Relaxed point defects in MgB7 (Imma)

Each is one defect in a periodic cell, named by the atoms that it adds and removes. Nearby atoms may have rearranged, and its site needn't be the most stable one. Unless it was free, the lattice is the bulk crystal's, which may come from another functional.

One interstitial Ag atom (AgB224Mg32, atomic moments summing to 0.4 μB), relaxed in r2SCAN:
257
Lattice="0 -10.4362 8.0997 0 10.4362 8.0997 -11.9142 0 8.0997" pbc="T T T"
B -0.931 -0.66 1.325
B -0.003 0.863 1.43
B -2.048 -0.657 2.731
B -0.002 1.477 3.117
B -0.004 3.727 3.113
B -4.447 0.839 3.692
B -1.506 0.817 3.69
B -2.976 -1.723 3.854
B -2.974 1.744 4.255
B -4.443 -0.775 4.437
B -1.507 -0.814 4.416
B -0.002 -3.742 4.985
B -0.002 -1.477 4.987
B -3.906 0.679 5.38
B -2.05 0.672 5.378
B -2.048 4.551 5.37
B -2.978 -4.362 5.483
B -2.979 -0.856 5.484
Mg -4.498 -2.609 6.125
Mg -1.49 -2.609 6.075
B 0 -4.362 6.665
B -5.958 -0.858 6.685
B -0.001 -0.856 6.667
B -0.002 6.079 6.68
B -0.929 -5.89 6.772
B -6.885 0.666 6.789
B -5.032 0.666 6.785
B -0.93 0.671 6.773
B -0.93 4.551 6.781
Mg -2.993 2.622 7.001
B -2.977 -3.742 7.163
B -2.978 -1.476 7.164
B -4.486 -4.408 7.743
B -1.472 -4.404 7.734
B -10.447 -0.815 7.743
B -7.428 -0.819 7.742
B -4.486 -0.81 7.743
B -1.472 -0.813 7.734
B -4.474 6.01 7.719
B -1.47 6.027 7.737
B -0.006 -8.703 7.903
B -0.005 -6.962 7.895
B -5.957 1.726 7.906
B -0.005 1.743 7.897
B -5.954 3.463 7.887
B -0.005 3.485 7.906
B -5.955 -3.481 8.305
B -0.004 -3.495 8.296
B -5.955 -1.736 8.305
B -0.004 -1.723 8.297
B -0.004 6.953 8.303
B -0.004 8.701 8.303
B -4.476 4.382 8.446
B -1.473 -9.616 8.464
B -4.486 -6.032 8.468
B -1.472 -6.035 8.459
B -10.447 0.814 8.465
B -7.428 0.809 8.468
B -4.487 0.815 8.467
B -1.473 0.819 8.459
B -1.472 4.398 8.465
B -2.974 -8.945 9.036
B -2.977 -6.695 9.033
B -8.938 1.474 9.032
B -2.977 1.478 9.031
B -8.939 3.723 9.032
B -2.975 3.727 9.037
Mg -2.821 7.826 9.137
Mg -8.922 -2.609 9.192
Mg -3.045 -2.608 9.193
B -5.027 -4.551 9.426
B -0.931 -4.561 9.419
B -6.884 -4.548 9.424
B -10.993 -0.665 9.424
B -6.884 -0.669 9.425
B -5.027 -0.666 9.426
B -0.932 -0.657 9.42
B -6.857 5.817 9.383
B -5.013 5.857 9.397
B -0.93 5.878 9.425
B -5.957 -6.075 9.534
B -0.005 -6.097 9.523
B -5.957 0.858 9.532
B -0.005 0.879 9.523
B -5.944 4.336 9.52
B -0.002 4.354 9.53
Mg -4.468 -7.817 10.121
Mg -1.49 -7.827 10.125
Mg -10.425 2.599 10.127
Mg -7.447 2.603 10.125
Mg -4.468 2.6 10.122
Mg -1.49 2.609 10.125
B -2.974 -9.557 10.726
B -2.976 -6.082 10.72
B -8.936 0.857 10.716
B -2.977 0.864 10.719
B -8.951 4.336 10.729
B -2.974 4.34 10.726
B -9.866 -4.552 10.823
B -3.901 -4.553 10.825
B -2.048 -4.559 10.824
B -8.009 -4.549 10.825
B -9.866 -0.668 10.823
B -8.009 -0.669 10.825
B -3.9 -0.665 10.826
B -2.049 -0.66 10.824
B -3.893 5.85 10.816
B -2.047 5.875 10.829
B -3.893 9.804 10.817
B -8.034 5.817 10.867
Mg -11.851 -2.61 11.055
Mg -5.973 -2.609 11.057
Mg -0.166 -2.609 11.112
B -5.954 -8.941 11.216
B -5.955 -6.692 11.217
B -5.956 1.476 11.216
B -0.004 1.492 11.212
B -5.956 3.721 11.218
B -0.002 3.74 11.218
Mg -5.198 7.828 11.258
B -10.406 -6.033 11.782
B -7.465 -6.027 11.781
B -4.446 -6.032 11.784
B -1.506 -6.038 11.785
B -10.407 0.814 11.781
B -7.466 0.809 11.78
B -4.447 0.814 11.783
B -1.507 0.82 11.784
B -10.417 4.381 11.803
B -7.465 4.387 11.801
B -4.447 4.38 11.79
B -1.506 4.4 11.79
B -8.938 -3.482 11.944
B -2.974 -3.483 11.946
B -8.939 -1.737 11.945
B -2.975 -1.735 11.946
B -8.962 6.933 11.997
B -2.975 6.941 11.952
B -2.973 -6.951 12.346
B -8.936 -6.944 12.343
B -8.938 1.726 12.342
B -2.974 1.733 12.343
B -8.94 3.463 12.361
B -2.974 3.476 12.352
B -10.407 -4.408 12.506
B -7.465 -4.399 12.507
B -4.446 -4.403 12.506
B -1.509 -4.409 12.511
B -10.407 -0.81 12.507
B -7.465 -0.819 12.507
B -4.446 -0.814 12.506
B -1.509 -0.808 12.512
B -10.42 6.01 12.529
B -7.476 6.003 12.54
B -4.443 5.994 12.535
B -1.507 6.032 12.515
B -0.004 -3.758 13.099
B -5.953 -3.742 13.077
B -5.954 -1.476 13.078
B -0.004 -1.46 13.1
B -5.966 6.664 13.1
B -5.966 8.989 13.102
Mg -5.986 -7.813 13.25
Mg -11.899 2.621 13.248
Mg -5.992 2.595 13.252
B -8.018 -9.745 13.493
B -9.861 -5.884 13.464
B -8.008 -5.883 13.46
B -3.899 -5.888 13.463
B -9.862 0.666 13.463
B -8.009 0.666 13.46
B -3.898 0.671 13.462
B -2.049 0.667 13.468
B -9.876 4.526 13.486
B -8.019 4.526 13.494
B -3.905 4.539 13.479
B -2.049 4.547 13.476
B -8.935 -4.359 13.564
B -2.976 -4.357 13.568
B -8.937 -0.859 13.564
B -2.977 -0.86 13.568
B -8.943 6.054 13.598
B -8.944 9.6 13.599
Mg -10.395 -2.609 14.125
Mg -7.465 7.827 14.142
Mg -7.429 -2.609 14.206
Mg -4.474 -2.609 14.189
Mg -1.489 -2.609 14.175
Mg -10.419 7.827 14.158
B -5.95 -4.382 14.75
B -0.003 -0.861 14.781
B -5.95 -0.836 14.751
B -5.956 6.077 14.785
B -10.988 -5.897 14.87
B -6.875 -5.909 14.856
B -5.018 -5.911 14.862
B -10.989 0.679 14.87
B -6.875 0.692 14.855
B -5.017 0.693 14.862
B -0.931 0.667 14.879
B -10.995 4.547 14.887
B -6.884 4.552 14.889
B -5.031 4.552 14.886
Mg -8.907 -7.841 15.099
Mg -8.902 2.623 15.097
Mg -2.993 2.598 15.101
B -8.927 -3.771 15.248
B -2.975 -3.758 15.249
B -2.975 -1.46 15.25
B -8.928 -1.446 15.249
B -8.939 6.694 15.271
B -8.94 8.96 15.272
B -10.45 -4.443 15.812
B -7.417 -4.433 15.808
B -10.45 -0.775 15.814
B -7.417 -0.785 15.808
B -4.473 -0.792 15.819
B -1.47 -0.809 15.838
B -10.447 6.033 15.842
B -7.428 6.037 15.842
B -5.953 1.755 15.987
B -5.956 3.492 16.007
B -5.931 -3.503 16.35
B -5.93 -1.715 16.351
B -7.427 -6.049 16.548
B -7.428 0.831 16.548
B -4.477 0.837 16.546
B -10.446 -6.057 16.558
B -10.446 0.838 16.558
B -10.446 4.404 16.565
B -7.427 4.409 16.569
Mg -9.698 -2.609 17.092
B -8.937 1.496 17.131
B -8.938 3.742 17.133
B -11 -4.586 17.532
B -11 -0.632 17.533
B -6.859 -0.598 17.482
B -5.014 -0.64 17.499
B -10.993 5.883 17.523
B -5.942 0.882 17.619
Ag -7.445 -2.609 18.224
Mg -10.425 2.618 18.226
Mg -7.446 2.615 18.225
B -8.949 0.882 18.829
B -8.936 4.361 18.816
B -9.879 -4.578 18.95
B -9.879 -0.639 18.952
B -8.035 -0.599 18.966
B -10.417 0.836 19.903
B -7.465 0.831 19.9
B -8.962 -1.715 20.098
B -8.939 1.756 20.461
B -10.419 -0.792 20.63
B -7.476 -0.785 20.64
Mg -11.9 2.596 21.348
B -9.875 0.693 21.586
B -10.994 0.67 22.985

One interstitial Cl atom (B112ClMg16, charge -1), loosely relaxed in r2SCAN:
129
Lattice="-5.9571 0 -8.0997 -5.9571 0 8.0997 0 10.4362 0" pbc="T T T"
B -5.971 6.981 -7.893
B -5.939 8.748 -7.884
B -5.13 5.848 -6.757
B -6.919 5.889 -6.786
B -6.889 9.829 -6.781
B -5.044 9.874 -6.758
B -5.975 0.919 -6.683
B -5.989 4.346 -6.687
Mg -4.488 2.62 -6.07
B -3.983 5.811 -5.265
B -3.937 9.918 -5.324
Mg -5.368 7.93 -5.225
B -5.967 1.531 -4.979
B -5.964 3.739 -4.977
B -7.469 0.851 -4.429
B -4.452 0.894 -4.363
B -7.466 4.425 -4.43
B -4.461 4.389 -4.36
B -8.937 1.768 -3.867
B -8.937 3.504 -3.865
B -2.98 1.793 -3.783
B -2.98 3.498 -3.783
B -7.46 6.061 -3.724
B -7.464 9.652 -3.725
B -4.445 9.695 -3.658
B -4.455 6.042 -3.641
B -5.958 6.746 -3.141
B -5.955 8.992 -3.137
Mg -5.967 2.595 -2.941
B -9.866 0.691 -2.757
B -8.008 0.691 -2.757
B -9.87 4.574 -2.759
B -8.004 4.574 -2.759
B -3.899 0.736 -2.682
B -2.061 0.736 -2.682
B -3.893 4.558 -2.686
B -2.067 4.558 -2.685
B -8.937 6.089 -2.683
B -8.937 9.61 -2.683
B -2.98 6.103 -2.592
B -2.98 9.63 -2.596
Mg -7.467 7.888 -2.072
Mg -4.473 7.877 -2.006
Mg -1.487 7.877 -2.007
B -5.931 6.109 -1.451
B -6.856 4.564 -1.36
B -5.956 9.615 -1.43
B -6.882 0.697 -1.332
B -5.025 0.707 -1.312
B -5.011 4.566 -1.321
Mg -8.937 2.525 -1.176
Mg -2.98 2.615 -1.104
B -8.937 6.702 -1.072
B -8.937 9.028 -1.005
B -2.98 6.736 -0.918
B -2.98 8.994 -0.91
B -10.518 6.046 -0.465
B -7.357 6.045 -0.465
B -4.48 6.062 -0.361
B -1.481 6.062 -0.361
B -10.439 9.665 -0.387
B -7.435 9.664 -0.387
B -4.495 9.658 -0.352
B -1.465 9.659 -0.352
B -5.948 1.77 -0.215
B -5.931 3.494 -0.224
B -5.947 6.981 0.207
B -5.978 8.747 0.215
B -10.493 4.387 0.327
B -7.381 4.386 0.327
B -10.447 0.854 0.355
B -7.427 0.853 0.355
B -4.484 0.861 0.355
B -1.476 0.862 0.355
B -4.474 4.41 0.351
B -1.487 4.41 0.351
B -8.937 1.541 0.932
B -2.98 1.523 0.922
B -8.937 3.698 0.915
B -2.98 3.745 0.921
Mg -8.938 5.925 0.934
Mg -2.975 7.885 1.163
B -6.787 5.848 1.342
B -4.999 5.889 1.314
B -5.029 9.828 1.318
B -6.873 9.873 1.342
B -5.942 0.918 1.416
B -5.928 4.346 1.412
Cl -8.939 8.04 1.357
Mg -7.429 2.619 2.03
Mg -4.453 2.631 2.035
Mg -1.507 2.631 2.035
B -2.98 0.899 2.61
B -2.98 4.374 2.606
B -8.937 0.937 2.663
B -8.937 4.341 2.681
B -3.905 5.894 2.703
B -2.055 5.894 2.704
B -3.913 9.819 2.701
B -2.047 9.819 2.701
B -7.933 5.811 2.836
B -7.98 9.917 2.776
Mg -6.541 7.931 2.875
B -5.951 1.53 3.121
B -5.952 3.739 3.123
B -7.465 0.893 3.737
B -4.448 0.851 3.671
B -7.456 4.389 3.74
B -4.451 4.425 3.67
B -2.98 6.978 3.805
B -2.98 8.734 3.803
B -8.937 6.963 3.913
B -8.937 8.781 3.913
B -4.457 6.061 4.375
B -7.473 9.694 4.442
B -4.453 9.653 4.375
B -7.462 6.042 4.459
B -5.959 6.747 4.959
B -5.962 8.993 4.963
Mg -5.951 2.595 5.159
Mg -4.45 7.889 6.028
B -5.986 6.11 6.648
B -5.062 4.564 6.739
B -5.961 9.616 6.67
B -6.892 0.707 6.788
B -5.035 0.697 6.768
B -6.906 4.566 6.778
B -5.97 1.77 7.885
B -5.986 3.494 7.875

One interstitial Cl atom (B112ClMg16, charge +1), relaxed in r2SCAN:
129
Lattice="-5.9571 0 -8.0997 -5.9571 0 8.0997 0 10.4362 0" pbc="T T T"
B -5.93 8.697 -7.931
B -6.641 5.84 -7.087
B -6.888 9.794 -6.764
B -5.031 9.773 -6.781
B -5.952 0.867 -6.671
B -5.928 4.353 -6.69
Mg -7.444 2.609 -6.065
Mg -4.47 2.612 -6.065
B -5.959 1.473 -4.982
B -5.969 3.789 -4.993
Mg -5.418 7.962 -5.01
B -7.471 0.818 -4.398
B -4.444 0.837 -4.404
B -7.476 4.412 -4.366
B -4.456 4.413 -4.418
B -2.989 3.489 -3.857
B -8.938 1.733 -3.836
B -2.977 1.749 -3.847
B -8.941 3.46 -3.821
B -4.466 6.025 -3.691
B -7.472 9.622 -3.681
B -4.437 9.658 -3.659
B -7.519 5.991 -3.534
B -5.978 6.687 -3.094
B -5.961 8.991 -3.082
Mg -5.978 2.608 -2.954
B -9.864 0.675 -2.719
B -8.009 0.672 -2.716
B -3.902 0.686 -2.717
B -2.045 0.679 -2.72
B -9.867 4.483 -2.695
B -8.02 4.514 -2.662
B -2.062 4.547 -2.745
B -3.913 4.554 -2.728
B -2.99 6.081 -2.626
B -8.938 9.588 -2.61
B -2.975 9.59 -2.614
B -8.972 6.025 -2.517
Mg -10.421 7.833 -2.018
Mg -7.458 7.837 -2.033
Mg -4.465 7.828 -2.018
Mg -1.471 7.838 -1.996
B -5.942 6.082 -1.403
B -5.955 9.591 -1.418
B -6.887 0.677 -1.309
B -5.03 0.687 -1.313
B -6.869 4.547 -1.285
B -5.017 4.554 -1.303
Mg -8.967 2.578 -1.098
Mg -2.939 2.614 -1.077
B -8.907 6.686 -0.916
B -2.953 6.685 -0.939
B -8.931 8.965 -0.931
B -2.969 8.988 -0.944
B -1.41 5.991 -0.5
B -10.374 5.979 -0.431
B -10.433 9.633 -0.36
B -7.427 9.631 -0.355
B -4.49 9.662 -0.371
B -7.409 6.034 -0.344
B -4.468 6.026 -0.343
B -1.461 9.624 -0.35
B -5.955 1.748 -0.186
B -5.941 3.488 -0.173
B -11.774 6.936 0.019
B -5.945 6.959 0.222
B -5.954 8.717 0.213
B -10.41 4.372 0.334
B -1.453 4.412 0.336
B -10.434 0.819 0.368
B -7.427 0.823 0.374
B -4.484 0.838 0.371
B -1.459 0.818 0.365
B -7.41 4.402 0.388
B -4.476 4.412 0.388
B -8.93 1.487 0.945
B -2.97 1.473 0.948
B -8.919 3.719 0.936
B -2.962 3.789 0.963
Mg -3.539 7.943 0.979
Mg -8.839 7.83 1.062
B -10.891 5.864 1.223
B -6.878 5.886 1.339
B -6.884 9.782 1.33
B -5.039 9.802 1.336
B -5.957 0.875 1.442
B -5.035 5.885 1.364
B -5.948 4.356 1.455
Mg -7.443 2.609 2.035
Mg -4.459 2.612 2.034
Cl -1.493 7.064 2.027
B -8.93 0.875 2.63
B -2.978 0.865 2.641
B -8.939 4.357 2.611
B -3.003 4.352 2.657
B -9.854 5.885 2.706
B -8.011 5.886 2.73
B -9.848 9.799 2.733
B -8.003 9.782 2.74
B -3.899 9.771 2.75
B -2.04 9.792 2.732
B -3.997 5.862 2.847
Mg -6.103 7.84 3.006
B -5.958 1.487 3.122
B -5.968 3.718 3.136
B -2.29 5.838 3.055
B -7.463 0.825 3.695
B -4.451 0.82 3.698
B -7.475 4.403 3.682
B -4.479 4.373 3.736
B -8.945 6.959 3.846
B -8.932 8.715 3.858
B -3.001 8.693 3.9
B -3.114 6.932 4.049
B -7.479 6.032 4.413
B -7.462 9.632 4.427
B -4.451 9.632 4.429
B -4.516 5.977 4.499
B -5.982 6.688 4.982
B -5.955 8.966 5
Mg -5.904 2.572 5.167
B -5.915 6.028 6.588
B -6.866 4.513 6.73
B -5.95 9.589 6.675
B -6.878 0.671 6.784
B -5.022 0.675 6.786
B -5.02 4.483 6.765
B -5.948 1.733 7.902
B -5.946 3.46 7.891

One interstitial Cl atom (B224ClMg32, atomic moments summing to 0.7 μB), relaxed in r2SCAN:
257
Lattice="0 -10.4362 8.0997 0 10.4362 8.0997 -11.9142 0 8.0997" pbc="T T T"
B -0.933 -0.662 1.325
B -0.004 0.86 1.432
B -2.055 -0.66 2.727
B -0.005 1.473 3.119
B -0.006 3.727 3.113
B -4.454 0.835 3.688
B -1.51 0.813 3.691
B -2.985 -1.728 3.847
B -2.978 1.739 4.25
B -4.452 -0.786 4.423
B -1.509 -0.817 4.412
B 0 -3.736 4.986
B -0.001 -1.483 4.988
B -3.907 0.672 5.377
B -2.052 0.664 5.375
B -2.048 4.547 5.369
B -2.982 -4.357 5.479
B -2.983 -0.861 5.48
Mg -4.498 -2.609 6.104
Mg -1.489 -2.609 6.075
B -5.964 -0.867 6.679
B -0.003 6.077 6.682
B -0.925 -5.882 6.775
B -6.882 0.661 6.79
B -5.03 0.653 6.781
B -0.926 0.663 6.775
B -0.929 4.547 6.781
Mg -3.021 2.619 7
B -2.977 -3.735 7.162
B -2.977 -1.482 7.164
B -4.487 -4.398 7.739
B -1.469 -4.401 7.738
B -10.449 -0.818 7.743
B -7.429 -0.823 7.741
B -4.487 -0.82 7.739
B -1.468 -0.817 7.738
B -4.472 5.993 7.706
B -1.47 6.024 7.736
B -0.005 -8.701 7.909
B 0 -6.957 7.9
B -5.948 1.713 7.899
B 0 1.738 7.901
B -5.938 3.442 7.869
B -0.005 3.483 7.909
B -5.956 -3.479 8.3
B -5.957 -1.739 8.301
B -0.007 6.953 8.301
B -0.007 8.701 8.302
B -7.419 4.352 8.439
B -1.472 -9.614 8.465
B -4.482 -6.023 8.463
B -1.468 -6.032 8.459
B -10.448 0.809 8.467
B -7.426 0.805 8.469
B -4.483 0.805 8.463
B -1.468 0.813 8.459
B -4.475 4.377 8.452
B -1.472 4.396 8.465
B -2.971 -8.945 9.037
B -2.972 -6.691 9.031
B -8.939 1.47 9.032
B -2.971 1.472 9.03
B -8.937 3.703 9.035
B -2.972 3.727 9.038
Mg -2.813 7.827 9.135
Mg -8.906 -2.61 9.189
Mg -3.049 -2.609 9.195
B -0.923 -4.558 9.423
B -6.881 -4.544 9.423
B -5.025 -4.546 9.423
B -10.994 -0.669 9.424
B -6.882 -0.674 9.424
B -5.025 -0.672 9.424
B -0.923 -0.661 9.424
B -6.865 5.769 9.385
B -5.037 5.856 9.388
B -0.933 5.88 9.424
B -5.954 -6.07 9.532
B 0 -6.091 9.526
B -5.954 0.852 9.531
B 0.001 0.873 9.526
B -5.943 4.302 9.505
B -0.004 4.358 9.533
Mg -4.462 -7.809 10.122
Mg -1.489 -7.827 10.125
Mg -10.43 2.591 10.127
Mg -7.446 2.588 10.125
Mg -4.463 2.592 10.122
Mg -1.489 2.609 10.125
B -2.978 -9.563 10.723
B -2.974 -6.078 10.717
B -8.938 0.851 10.718
B -2.974 0.86 10.717
B -8.951 4.302 10.745
B -2.979 4.345 10.723
B -2.044 -4.556 10.825
B -9.867 -4.547 10.826
B -8.01 -4.545 10.825
B -3.898 -4.549 10.825
B -9.867 -0.672 10.826
B -8.011 -0.674 10.826
B -3.898 -0.669 10.826
B -2.045 -0.662 10.826
B -3.904 5.857 10.814
B -2.055 5.879 10.826
B -3.903 9.798 10.815
B -8.028 5.77 10.863
Mg -11.836 -2.609 11.056
Mg -5.984 -2.608 11.06
Mg -0.153 -2.609 11.114
B -5.955 -8.921 11.215
B -5.953 -6.687 11.217
B -5.953 1.47 11.216
B -0.005 1.491 11.212
B -5.956 3.703 11.216
B -0.006 3.746 11.22
Mg -5.353 7.828 11.191
B -10.409 -6.023 11.787
B -7.466 -6.023 11.781
B -4.444 -6.027 11.782
B -1.506 -6.04 11.785
B -10.41 0.805 11.787
B -7.467 0.805 11.781
B -4.445 0.81 11.782
B -1.506 0.822 11.784
B -10.417 4.377 11.798
B -7.473 4.352 11.809
B -4.453 4.384 11.787
B -1.509 4.405 11.79
B -8.936 -3.479 11.948
B -2.97 -3.483 11.948
B -8.936 -1.739 11.949
B -2.971 -1.735 11.948
B -2.985 6.946 11.946
B -8.983 6.922 12.028
B -2.973 -6.953 12.341
B -2.973 1.735 12.34
B -2.978 3.48 12.349
B -8.944 -6.931 12.351
B -8.944 1.714 12.35
B -8.955 3.442 12.38
B -10.405 -4.398 12.51
B -7.463 -4.395 12.508
B -4.443 -4.399 12.506
B -1.508 -4.412 12.513
B -10.405 -0.82 12.51
B -7.463 -0.823 12.509
B -4.443 -0.818 12.507
B -1.508 -0.806 12.514
B -10.42 5.993 12.544
B -7.486 5.99 12.527
B -4.452 6.005 12.522
B -1.51 6.035 12.511
B -0.004 -3.766 13.101
B -5.952 -3.741 13.078
B -5.952 -1.477 13.079
B -0.005 -1.452 13.102
B -5.973 6.665 13.091
B -5.973 8.989 13.092
Mg -11.87 2.618 13.249
Mg -5.979 -7.811 13.252
Mg -5.98 2.593 13.252
B -8.01 -9.742 13.492
B -9.862 -5.871 13.468
B -8.01 -5.879 13.459
B -3.895 -5.89 13.458
B -9.862 0.653 13.468
B -8.01 0.661 13.46
B -3.895 0.673 13.458
B -2.049 0.671 13.468
B -9.878 4.504 13.494
B -8.01 4.524 13.492
B -3.907 4.547 13.476
B -2.052 4.555 13.474
B -8.929 -4.352 13.57
B -2.974 -4.359 13.567
B -8.93 -0.867 13.571
B -2.975 -0.859 13.568
B -8.958 6.038 13.604
B -8.958 9.616 13.605
Mg -10.394 -2.609 14.146
Mg -7.486 7.827 14.11
Mg -7.406 -2.609 14.239
Mg -4.472 -2.609 14.196
Mg -1.489 -2.609 14.174
Mg -10.42 7.827 14.153
B -5.933 -4.398 14.745
B -5.934 -0.82 14.745
B -11.909 -4.357 14.769
B -11.909 -0.861 14.771
B -0.004 -0.859 14.782
B -5.962 6.085 14.778
B -10.985 -5.89 14.873
B -6.882 -5.912 14.857
B -5.015 -5.932 14.856
B -10.985 0.671 14.873
B -6.882 0.694 14.858
B -5.014 0.714 14.855
B -0.93 0.671 14.88
B -10.997 4.545 14.891
B -6.882 4.557 14.889
B -5.03 4.565 14.881
Mg -8.912 -7.842 15.097
Mg -8.912 2.625 15.097
Mg -3.022 2.6 15.099
B -2.973 -3.766 15.248
B -2.974 -1.452 15.248
B -8.918 -3.772 15.257
B -8.919 -1.446 15.258
B -8.94 6.695 15.27
B -8.941 8.959 15.271
B -10.44 -4.432 15.827
B -7.407 -4.446 15.821
B -10.439 -0.787 15.828
B -7.406 -0.772 15.822
B -4.471 -0.775 15.805
B -1.469 -0.806 15.836
B -10.449 6.036 15.843
B -7.429 6.041 15.84
B -5.938 1.776 15.969
B -5.948 3.504 15.999
B -5.91 -3.514 16.32
B -5.909 -1.703 16.32
B -11.907 -3.49 16.402
B -11.906 -1.728 16.403
B -7.419 0.866 16.54
B -10.438 -6.053 16.561
B -10.438 0.834 16.562
B -4.476 0.841 16.551
B -10.447 4.408 16.567
B -7.425 4.413 16.568
B -8.936 1.515 17.134
B -8.939 3.748 17.133
Mg -9.536 -2.611 17.157
B -10.989 -4.579 17.534
B -10.988 -0.639 17.535
B -6.864 -0.553 17.486
B -5.035 -0.638 17.488
B -10.995 5.887 17.523
B -5.941 0.916 17.604
Cl -7.446 -2.607 18.226
Mg -10.43 2.627 18.227
Mg -7.446 2.63 18.225
B -8.95 0.916 18.844
B -8.938 4.366 18.818
B -9.857 -4.58 18.961
B -9.855 -0.638 18.962
B -8.028 -0.551 18.965
B -10.417 0.841 19.898
B -7.473 0.866 19.91
B -8.982 -1.704 20.129
B -8.955 1.776 20.48
B -10.42 -0.775 20.644
B -7.485 -0.772 20.628
Mg -11.871 2.599 21.349
B -9.877 0.714 21.594
B -10.997 0.673 22.99

One interstitial N atom (B112Mg16N, charge -3), loosely relaxed in r2SCAN:
129
Lattice="-5.9571 0 -8.0997 -5.9571 0 8.0997 0 10.4362 0" pbc="T T T"
B -5.996 6.971 -7.912
B -6.052 8.698 -7.933
B -6.89 5.893 -6.787
B -5.044 5.911 -6.78
B -5.265 9.707 -6.752
B -6.008 0.87 -6.671
B -5.944 4.364 -6.693
B -4.207 9.484 -5.435
Mg -5.833 7.775 -5.167
B -5.965 1.541 -4.995
B -5.939 3.718 -5.016
B -7.468 0.849 -4.41
B -4.479 0.906 -4.364
B -7.457 4.412 -4.422
B -4.436 4.392 -4.439
B -8.938 1.757 -3.83
B -2.957 1.758 -3.778
B -8.937 3.499 -3.84
B -2.962 3.488 -3.842
B -7.465 6.043 -3.701
B -4.447 6.019 -3.691
B -7.467 9.637 -3.692
B -4.47 9.696 -3.71
B -5.957 6.699 -3.122
B -5.963 8.988 -3.122
Mg -5.826 2.615 -2.971
B -9.872 0.671 -2.717
B -8.009 0.674 -2.717
B -3.942 0.708 -2.726
B -2.034 0.732 -2.704
B -3.911 4.543 -2.739
B -2.043 4.54 -2.73
B -9.868 4.572 -2.733
B -8.005 4.569 -2.732
B -2.969 9.572 -2.674
B -8.937 6.093 -2.63
B -2.972 6.064 -2.616
B -8.941 9.59 -2.62
Mg -4.442 7.843 -2.091
Mg -1.513 7.836 -2.055
Mg -7.442 7.842 -2.045
B -5.953 6.106 -1.429
B -5.931 9.573 -1.436
B -6.876 0.65 -1.316
B -5.02 0.679 -1.331
B -6.882 4.583 -1.335
B -5.032 4.563 -1.329
Mg -2.909 2.583 -1.142
B -2.984 8.995 -0.988
Mg -8.948 2.421 -0.876
B -8.934 6.738 -0.933
B -2.984 6.695 -0.943
B -8.934 8.945 -0.912
B -4.481 6.039 -0.373
B -1.476 6.047 -0.374
B -10.462 6.072 -0.37
B -7.413 6.082 -0.366
B -10.516 9.584 -0.356
B -1.518 9.643 -0.402
B -4.443 9.651 -0.4
B -7.367 9.578 -0.345
B -5.958 1.747 -0.21
B -5.967 3.503 -0.213
B -5.918 6.973 0.191
B -5.872 8.701 0.18
B -1.493 0.847 0.349
B -4.463 0.858 0.333
B -10.438 4.447 0.347
B -4.492 4.405 0.346
B -1.465 4.414 0.348
B -7.438 4.457 0.348
B -10.526 0.73 0.386
B -7.357 0.732 0.374
B -2.982 1.523 0.927
B -2.979 3.748 0.917
B -8.936 3.897 0.9
B -8.942 0.896 1.075
Mg -3.026 7.896 1.06
Mg -9.14 7.872 1.161
B -6.868 5.918 1.317
B -5.025 5.892 1.316
B -6.654 9.739 1.338
B -4.919 9.802 1.276
B -1.043 9.786 1.277
B -5.905 0.876 1.423
B -5.97 4.369 1.411
Mg -10.355 2.568 1.894
Mg -7.517 2.57 1.898
Mg -4.465 2.64 2.02
Mg -1.491 2.636 2.013
N -8.94 10.03 1.979
B -2.978 0.896 2.638
B -8.941 4.359 2.597
B -2.977 4.37 2.619
B -8.942 0.969 2.747
B -9.871 5.897 2.722
B -8.004 5.906 2.729
B -3.903 5.897 2.715
B -2.052 5.894 2.716
B -7.676 9.693 2.714
B -3.889 9.801 2.727
B -2.071 9.802 2.73
Mg -6.117 7.808 2.946
B -5.945 1.538 3.104
B -5.974 3.724 3.092
B -7.421 0.837 3.717
B -4.448 0.854 3.692
B -7.472 4.413 3.662
B -4.457 4.411 3.68
B -2.979 6.971 3.829
B -2.982 8.721 3.841
B -8.946 6.942 3.88
B -8.992 8.658 3.882
B -7.471 6.037 4.416
B -4.451 6.042 4.399
B -7.485 9.627 4.415
B -4.46 9.641 4.406
B -5.96 6.708 4.98
B -5.964 8.967 4.982
Mg -6.194 2.605 5.129
Mg -4.468 7.841 6.053
B -5.964 6.107 6.671
B -5.989 9.569 6.663
B -5.04 0.646 6.791
B -6.899 0.688 6.769
B -6.882 4.563 6.767
B -5.031 4.579 6.764
B -5.964 1.743 7.898
B -5.953 3.499 7.883
